Relaxed structures: P63/mmc Ti2AlC(0001) on Fm-3m Ag(111)

12 cells of Ti2AlC(0001) on 13 of Ag(111), with [01-10] along [3-41]; the film is strained by −1.6% and −1.6% in the plane and +0.9% along its normal. The learned potential PET-MAD placed the film on the substrate, for up to three pairs of terminations. DFT then relaxed up to 6 Å on each side of the interface, with the rest of the substrate held and the rest of the film rigid, and the same atoms of each slab alone.

The interface (65 Ag, 24 Al, 24 C and 48 Ti atoms), relaxed in r2SCAN+rVV10:
161
Lattice="-2.8869 10.0004 0 -7.2172 -7.5003 0 0 0 38.4" pbc="T T F"
Ag -7.216 -5.835 7.553
Ag -5.772 -3.334 7.553
Ag -7.216 -0.834 7.553
Ag -4.329 -0.834 7.553
Ag -1.442 -0.834 7.553
Ag -8.659 1.666 7.553
Ag -5.772 1.666 7.553
Ag -2.886 1.666 7.553
Ag -7.216 4.166 7.553
Ag -4.329 4.166 7.553
Ag -1.442 4.166 7.553
Ag -5.772 6.666 7.553
Ag -2.886 6.666 7.553
Ag -5.773 -5.004 9.912
Ag -7.216 -2.504 9.912
Ag -4.329 -2.504 9.912
Ag -8.659 -0.004 9.912
Ag -5.773 -0.004 9.912
Ag -2.886 -0.004 9.912
Ag -7.216 2.496 9.912
Ag -4.329 2.496 9.912
Ag -1.442 2.496 9.912
Ag -5.773 4.996 9.912
Ag -2.886 4.996 9.912
Ag -4.329 7.497 9.912
Ag -2.886 9.997 9.912
Ag -7.217 -4.167 12.262
Ag -4.33 -4.167 12.262
Ag -8.661 -1.667 12.262
Ag -5.774 -1.667 12.262
Ag -2.887 -1.667 12.262
Ag -7.217 0.833 12.262
Ag -4.33 0.833 12.262
Ag -1.443 0.833 12.262
Ag -8.661 3.334 12.262
Ag -5.774 3.334 12.262
Ag -2.887 3.334 12.262
Ag -4.33 5.834 12.262
Ag -2.887 8.334 12.262
Ag -7.265 -5.848 14.598
Ag -5.786 -3.334 14.561
Ag -4.308 -0.851 14.592
Ag -1.432 -0.864 14.62
Ag -7.199 -0.771 14.58
Ag -2.896 1.647 14.647
Ag -8.671 1.696 14.622
Ag -5.769 1.703 14.634
Ag -7.237 4.176 14.613
Ag -4.303 4.163 14.648
Ag -1.439 4.182 14.615
Ag -5.729 6.631 14.591
Ag -2.85 6.678 14.627
Ag -5.962 -4.962 16.933
Ag -4.321 -2.662 16.883
Ag -7.166 -2.313 16.904
Ag -2.838 -0.13 17.017
Ag -5.61 0.033 16.963
Ag -8.599 0.113 17.037
Ag -7.256 2.53 17.026
Ag -1.515 2.606 17.015
Ag -5.837 4.885 17.011
Ag -2.848 5.072 17.035
Ag -4.328 7.39 17.033
Ag -0.071 0.017 17.053
Ag -4.289 2.501 17.07
Ti -5.091 -5.049 19.436
Ti -7.313 -2.998 19.438
Ti -4.409 -2.081 19.441
Ti -1.517 -1.264 19.43
Ti -6.626 -0.037 19.436
Ti -3.709 0.817 19.44
Ti -0.79 1.599 19.437
Ti -8.741 2.033 19.43
Ti -5.852 2.887 19.441
Ti -2.975 3.695 19.441
Ti -5.105 5.824 19.438
Ti -2.266 6.619 19.432
C -5.608 -3.372 20.549
C -6.323 -6.291 20.568
C -2.73 -2.521 20.569
C -7.792 -1.308 20.566
C -4.912 -0.443 20.571
C -2.014 0.386 20.579
C -7.062 1.628 20.579
C -4.178 2.465 20.601
C -1.286 3.277 20.58
C -6.321 4.555 20.582
C -3.45 5.373 20.589
C -2.731 8.293 20.575
Ti -6.809 -4.627 21.742
Ti -3.93 -3.779 21.741
Ti -6.105 -1.71 21.738
Ti -3.215 -0.861 21.747
Ti -0.319 -0.038 21.749
Ti -8.27 0.371 21.748
Ti -7.536 3.295 21.747
Ti -1.769 4.954 21.748
Ti -5.385 1.211 21.751
Ti -2.487 2.044 21.753
Ti -4.653 4.133 21.755
Ti -3.935 7.053 21.75
Al -5.131 -5.038 24.022
Al -7.296 -2.955 24.022
Al -4.409 -2.121 24.022
Al -1.522 -1.288 24.022
Al -6.574 -0.038 24.022
Al -3.688 0.795 24.022
Al -0.801 1.629 24.022
Al -8.74 2.046 24.022
Al -5.853 2.879 24.022
Al -2.966 3.712 24.022
Al -5.131 5.796 24.022
Al -2.244 6.629 24.022
Ti -6.814 -4.625 26.282
Ti -3.928 -3.791 26.282
Ti -6.093 -1.708 26.282
Ti -3.206 -0.875 26.282
Ti -0.319 -0.041 26.282
Ti -8.258 0.376 26.282
Ti -5.371 1.209 26.282
Ti -2.484 2.042 26.282
Ti -7.536 3.292 26.282
Ti -4.649 4.126 26.282
Ti -1.762 4.959 26.282
Ti -3.927 7.042 26.282
C -6.333 -6.293 27.441
C -5.612 -3.376 27.441
C -2.725 -2.542 27.441
C -7.777 -1.292 27.441
C -4.89 -0.459 27.441
C -2.003 0.375 27.441
C -7.055 1.625 27.441
C -4.168 2.458 27.441
C -1.281 3.291 27.441
C -6.333 4.541 27.441
C -3.446 5.375 27.441
C -2.725 8.292 27.441
Ti -5.13 -5.042 28.616
Ti -7.296 -2.959 28.616
Ti -4.409 -2.126 28.616
Ti -1.522 -1.292 28.616
Ti -6.574 -0.042 28.616
Ti -3.687 0.791 28.616
Ti -0.8 1.625 28.616
Ti -8.739 2.041 28.616
Ti -5.852 2.875 28.616
Ti -2.965 3.708 28.616
Ti -5.13 5.792 28.616
Ti -2.244 6.625 28.616
Al -6.809 -4.627 30.865
Al -3.922 -3.793 30.865
Al -6.087 -1.71 30.865
Al -3.2 -0.877 30.865
Al -0.313 -0.043 30.865
Al -8.252 0.373 30.865
Al -5.365 1.207 30.865
Al -2.478 2.04 30.865
Al -7.531 3.29 30.865
Al -4.644 4.124 30.865
Al -1.757 4.957 30.865
Al -3.922 7.04 30.865

The strained slab of P63/mmc Ti2AlC(0001) alone (24 Al, 24 C and 48 Ti atoms), relaxed in r2SCAN+rVV10:
96
Lattice="-2.8869 10.0004 0 -7.2172 -7.5003 0 0 0 25.6" pbc="T T F"
Ti -5.139 -5.034 7.078
Ti -7.304 -2.95 7.078
Ti -4.417 -2.117 7.078
Ti -1.53 -1.284 7.078
Ti -6.582 -0.034 7.078
Ti -3.695 0.8 7.078
Ti -0.808 1.633 7.078
Ti -8.747 2.05 7.078
Ti -5.861 2.883 7.078
Ti -2.974 3.716 7.078
Ti -5.139 5.8 7.078
Ti -2.252 6.633 7.078
C -6.34 -6.285 8.221
C -5.618 -3.368 8.221
C -2.731 -2.534 8.221
C -7.783 -1.284 8.221
C -4.896 -0.451 8.221
C -2.009 0.383 8.221
C -7.061 1.633 8.221
C -4.175 2.466 8.221
C -1.288 3.299 8.221
C -6.34 4.549 8.221
C -3.453 5.383 8.221
C -2.731 8.3 8.221
Ti -6.822 -4.617 9.4
Ti -3.936 -3.784 9.4
Ti -6.101 -1.7 9.4
Ti -3.214 -0.867 9.4
Ti -0.327 -0.034 9.4
Ti -8.266 0.383 9.4
Ti -5.379 1.216 9.4
Ti -2.492 2.05 9.4
Ti -7.544 3.3 9.4
Ti -4.657 4.133 9.4
Ti -1.77 4.967 9.4
Ti -3.936 7.05 9.4
Al -5.133 -5.034 11.679
Al -7.299 -2.95 11.679
Al -4.412 -2.117 11.679
Al -1.525 -1.284 11.679
Al -6.577 -0.034 11.679
Al -3.69 0.8 11.679
Al -0.803 1.633 11.679
Al -8.742 2.05 11.679
Al -5.855 2.883 11.679
Al -2.968 3.716 11.679
Al -5.133 5.8 11.679
Al -2.247 6.633 11.679
Ti -6.817 -4.62 13.939
Ti -3.93 -3.787 13.939
Ti -6.095 -1.704 13.939
Ti -3.208 -0.87 13.939
Ti -0.321 -0.037 13.939
Ti -8.26 0.38 13.939
Ti -5.373 1.213 13.939
Ti -2.486 2.047 13.939
Ti -7.538 3.297 13.939
Ti -4.652 4.13 13.939
Ti -1.765 4.963 13.939
Ti -3.93 7.047 13.939
C -6.336 -6.288 15.098
C -5.614 -3.371 15.098
C -2.727 -2.538 15.098
C -7.779 -1.288 15.098
C -4.892 -0.455 15.098
C -2.006 0.379 15.098
C -7.058 1.629 15.098
C -4.171 2.462 15.098
C -1.284 3.296 15.098
C -6.336 4.546 15.098
C -3.449 5.379 15.098
C -2.727 8.296 15.098
Ti -5.133 -5.038 16.272
Ti -7.298 -2.955 16.272
Ti -4.411 -2.121 16.272
Ti -1.524 -1.288 16.272
Ti -6.576 -0.038 16.272
Ti -3.689 0.796 16.272
Ti -0.803 1.629 16.272
Ti -8.741 2.046 16.272
Ti -5.855 2.879 16.272
Ti -2.968 3.712 16.272
Ti -5.133 5.796 16.272
Ti -2.246 6.629 16.272
Al -6.811 -4.623 18.522
Al -3.924 -3.789 18.522
Al -6.09 -1.706 18.522
Al -3.203 -0.872 18.522
Al -0.316 -0.039 18.522
Al -8.255 0.378 18.522
Al -5.368 1.211 18.522
Al -2.481 2.044 18.522
Al -7.533 3.294 18.522
Al -4.646 4.128 18.522
Al -1.759 4.961 18.522
Al -3.924 7.045 18.522

The interface (65 Ag, 24 Al, 24 C and 48 Ti atoms), relaxed in r2SCAN+rVV10:
161
Lattice="-2.8869 10.0004 0 -7.2172 -7.5003 0 0 0 38.4" pbc="T T F"
Ag -7.216 -5.835 7.632
Ag -5.772 -3.334 7.632
Ag -7.216 -0.834 7.632
Ag -4.329 -0.834 7.632
Ag -1.442 -0.834 7.632
Ag -8.659 1.666 7.632
Ag -5.772 1.666 7.632
Ag -2.886 1.666 7.632
Ag -7.216 4.166 7.632
Ag -4.329 4.166 7.632
Ag -1.442 4.166 7.632
Ag -5.772 6.666 7.632
Ag -2.886 6.666 7.632
Ag -5.773 -5.004 9.991
Ag -7.216 -2.504 9.991
Ag -4.329 -2.504 9.991
Ag -8.659 -0.004 9.991
Ag -5.773 -0.004 9.991
Ag -2.886 -0.004 9.991
Ag -7.216 2.496 9.991
Ag -4.329 2.496 9.991
Ag -1.442 2.496 9.991
Ag -5.773 4.996 9.991
Ag -2.886 4.996 9.991
Ag -4.329 7.497 9.991
Ag -2.886 9.997 9.991
Ag -7.217 -4.167 12.341
Ag -4.33 -4.167 12.341
Ag -8.661 -1.667 12.341
Ag -5.774 -1.667 12.341
Ag -2.887 -1.667 12.341
Ag -7.217 0.833 12.341
Ag -4.33 0.833 12.341
Ag -1.443 0.833 12.341
Ag -8.661 3.334 12.341
Ag -5.774 3.334 12.341
Ag -2.887 3.334 12.341
Ag -4.33 5.834 12.341
Ag -2.887 8.334 12.341
Ag -5.773 6.674 14.631
Ag -7.243 -5.868 14.715
Ag -5.742 -3.323 14.69
Ag -1.457 -0.852 14.694
Ag -7.175 -0.827 14.72
Ag -4.324 -0.772 14.679
Ag -8.675 1.62 14.718
Ag -5.805 1.693 14.715
Ag -2.905 1.712 14.716
Ag -7.279 4.136 14.663
Ag -4.348 4.183 14.678
Ag -1.394 4.16 14.711
Ag -2.837 6.628 14.665
Ag -6.001 5.055 16.936
Ag -5.882 -4.913 17.046
Ag -4.158 -2.299 16.996
Ag -2.885 4.857 17.042
Ag -4.234 7.289 16.97
Ag -7.061 -2.437 17.089
Ag -8.618 -0.132 17.13
Ag -5.736 0.123 17.135
Ag -2.819 0.109 17.07
Ag -7.413 2.525 17.125
Ag -1.455 2.507 17.101
Ag -4.527 2.618 17.082
Ag -2.947 9.869 17.072
Al -7.549 -3.827 19.3
Al -4.754 -3.107 19.333
Al -1.912 -1.984 19.334
Al -6.911 -0.875 19.32
Al -4.091 -0.111 19.324
Al -1.108 0.834 19.299
Al -8.988 1.32 19.312
Al -6.042 2.011 19.318
Al -3.154 2.926 19.291
Al -8.178 4.048 19.335
Al -2.522 6.024 19.322
Al -5.258 4.991 19.354
Ti -7.064 -5.448 21.572
Ti -6.365 -2.527 21.58
Ti -3.488 -1.702 21.587
Ti -8.518 -0.42 21.59
Ti -5.642 0.378 21.592
Ti -2.753 1.214 21.569
Ti -7.776 2.466 21.592
Ti -4.896 3.296 21.579
Ti -2.022 4.158 21.565
Ti -7.062 5.378 21.587
Ti -4.185 6.247 21.586
Ti -3.462 9.151 21.577
C -5.868 -4.197 22.738
C -8.039 -2.104 22.74
C -2.266 -0.444 22.736
C -4.424 1.635 22.743
C -1.54 2.476 22.719
C -9.473 2.892 22.741
C -3.701 4.563 22.735
C -5.87 6.64 22.749
C -5.157 -1.283 22.753
C -7.311 0.807 22.763
C -6.578 3.719 22.751
C -2.984 7.485 22.751
Ti -7.559 -3.779 23.893
Ti -4.673 -2.948 23.903
Ti -6.839 -0.863 23.909
Ti -3.947 -0.028 23.902
Ti -1.063 0.813 23.893
Ti -9.002 1.231 23.908
Ti -6.105 2.056 23.909
Ti -3.219 2.893 23.892
Ti -8.275 4.141 23.901
Ti -5.383 4.975 23.901
Ti -2.505 5.811 23.9
Ti -4.673 7.898 23.902
Al -7.076 -5.442 26.183
Al -6.354 -2.525 26.183
Al -3.467 -1.692 26.183
Al -8.519 -0.442 26.183
Al -5.632 0.392 26.183
Al -2.745 1.225 26.183
Al -7.797 2.475 26.183
Al -4.911 3.308 26.183
Al -2.024 4.142 26.183
Al -7.076 5.392 26.183
Al -4.189 6.225 26.183
Al -3.467 9.142 26.183
Ti -7.556 -3.776 28.451
Ti -4.669 -2.942 28.451
Ti -6.835 -0.859 28.451
Ti -3.948 -0.025 28.451
Ti -1.061 0.808 28.451
Ti -9 1.225 28.451
Ti -6.113 2.058 28.451
Ti -3.226 2.891 28.451
Ti -8.278 4.141 28.451
Ti -5.391 4.975 28.451
Ti -2.504 5.808 28.451
Ti -4.669 7.892 28.451
C -5.873 -4.193 29.611
C -8.038 -2.11 29.611
C -5.151 -1.276 29.611
C -2.264 -0.443 29.611
C -7.316 0.807 29.611
C -4.429 1.641 29.611
C -1.542 2.474 29.611
C -9.481 2.891 29.611
C -6.594 3.724 29.611
C -3.708 4.557 29.611
C -5.873 6.641 29.611
C -2.986 7.474 29.611
Ti -7.078 -5.443 30.783
Ti -6.356 -2.526 30.783
Ti -3.469 -1.692 30.783
Ti -8.521 -0.442 30.783
Ti -5.634 0.391 30.783
Ti -2.747 1.224 30.783
Ti -7.799 2.474 30.783
Ti -4.912 3.308 30.783
Ti -2.026 4.141 30.783
Ti -7.078 5.391 30.783
Ti -4.191 6.225 30.783
Ti -3.469 9.141 30.783

The strained slab of P63/mmc Ti2AlC(0001) alone (24 Al, 24 C and 48 Ti atoms), relaxed in r2SCAN+rVV10:
96
Lattice="-2.8869 10.0004 0 -7.2172 -7.5003 0 0 0 25.6" pbc="T T F"
Al -7.558 -3.771 7.073
Al -4.671 -2.938 7.073
Al -6.836 -0.855 7.073
Al -3.949 -0.022 7.073
Al -1.062 0.812 7.072
Al -9.001 1.228 7.072
Al -6.114 2.062 7.072
Al -3.227 2.896 7.072
Al -8.279 4.145 7.072
Al -5.392 4.979 7.072
Al -2.506 5.812 7.072
Al -4.671 7.895 7.073
Ti -7.074 -5.44 9.318
Ti -6.352 -2.523 9.318
Ti -3.465 -1.69 9.318
Ti -8.517 -0.439 9.318
Ti -5.63 0.394 9.318
Ti -2.744 1.227 9.318
Ti -7.796 2.477 9.318
Ti -4.909 3.311 9.318
Ti -2.022 4.144 9.318
Ti -7.074 5.394 9.318
Ti -4.187 6.228 9.318
Ti -3.465 9.144 9.318
C -5.871 -4.19 10.489
C -8.036 -2.106 10.489
C -5.149 -1.273 10.489
C -2.263 -0.439 10.489
C -7.314 0.811 10.489
C -4.428 1.644 10.489
C -1.541 2.477 10.489
C -9.48 2.894 10.489
C -6.593 3.727 10.489
C -3.706 4.561 10.489
C -5.871 6.644 10.489
C -2.984 7.478 10.489
Ti -7.557 -3.773 11.64
Ti -4.67 -2.939 11.64
Ti -6.836 -0.856 11.64
Ti -3.949 -0.022 11.64
Ti -1.062 0.811 11.64
Ti -9.001 1.228 11.64
Ti -6.114 2.061 11.64
Ti -3.227 2.894 11.64
Ti -8.279 4.144 11.64
Ti -5.392 4.978 11.64
Ti -2.505 5.811 11.64
Ti -4.67 7.895 11.64
Al -7.078 -5.44 13.922
Al -6.357 -2.523 13.922
Al -3.47 -1.69 13.922
Al -8.522 -0.44 13.922
Al -5.635 0.394 13.922
Al -2.748 1.227 13.922
Al -7.8 2.477 13.922
Al -4.913 3.31 13.922
Al -2.026 4.144 13.922
Al -7.078 5.394 13.922
Al -4.192 6.227 13.922
Al -3.47 9.144 13.922
Ti -7.559 -3.774 16.19
Ti -4.672 -2.94 16.19
Ti -6.837 -0.857 16.19
Ti -3.95 -0.024 16.19
Ti -1.064 0.81 16.19
Ti -9.003 1.227 16.19
Ti -6.116 2.06 16.19
Ti -3.229 2.893 16.19
Ti -8.281 4.143 16.19
Ti -5.394 4.977 16.19
Ti -2.507 5.81 16.19
Ti -4.672 7.894 16.19
C -5.876 -4.191 17.35
C -8.041 -2.108 17.35
C -5.154 -1.274 17.35
C -2.267 -0.441 17.35
C -7.319 0.809 17.35
C -4.432 1.643 17.35
C -1.545 2.476 17.35
C -9.484 2.893 17.35
C -6.597 3.726 17.35
C -3.71 4.559 17.35
C -5.876 6.643 17.35
C -2.989 7.476 17.35
Ti -7.08 -5.441 18.523
Ti -6.359 -2.524 18.523
Ti -3.472 -1.69 18.523
Ti -8.524 -0.44 18.523
Ti -5.637 0.393 18.523
Ti -2.75 1.226 18.523
Ti -7.802 2.476 18.523
Ti -4.915 3.31 18.523
Ti -2.028 4.143 18.523
Ti -7.08 5.393 18.523
Ti -4.194 6.227 18.523
Ti -3.472 9.143 18.523
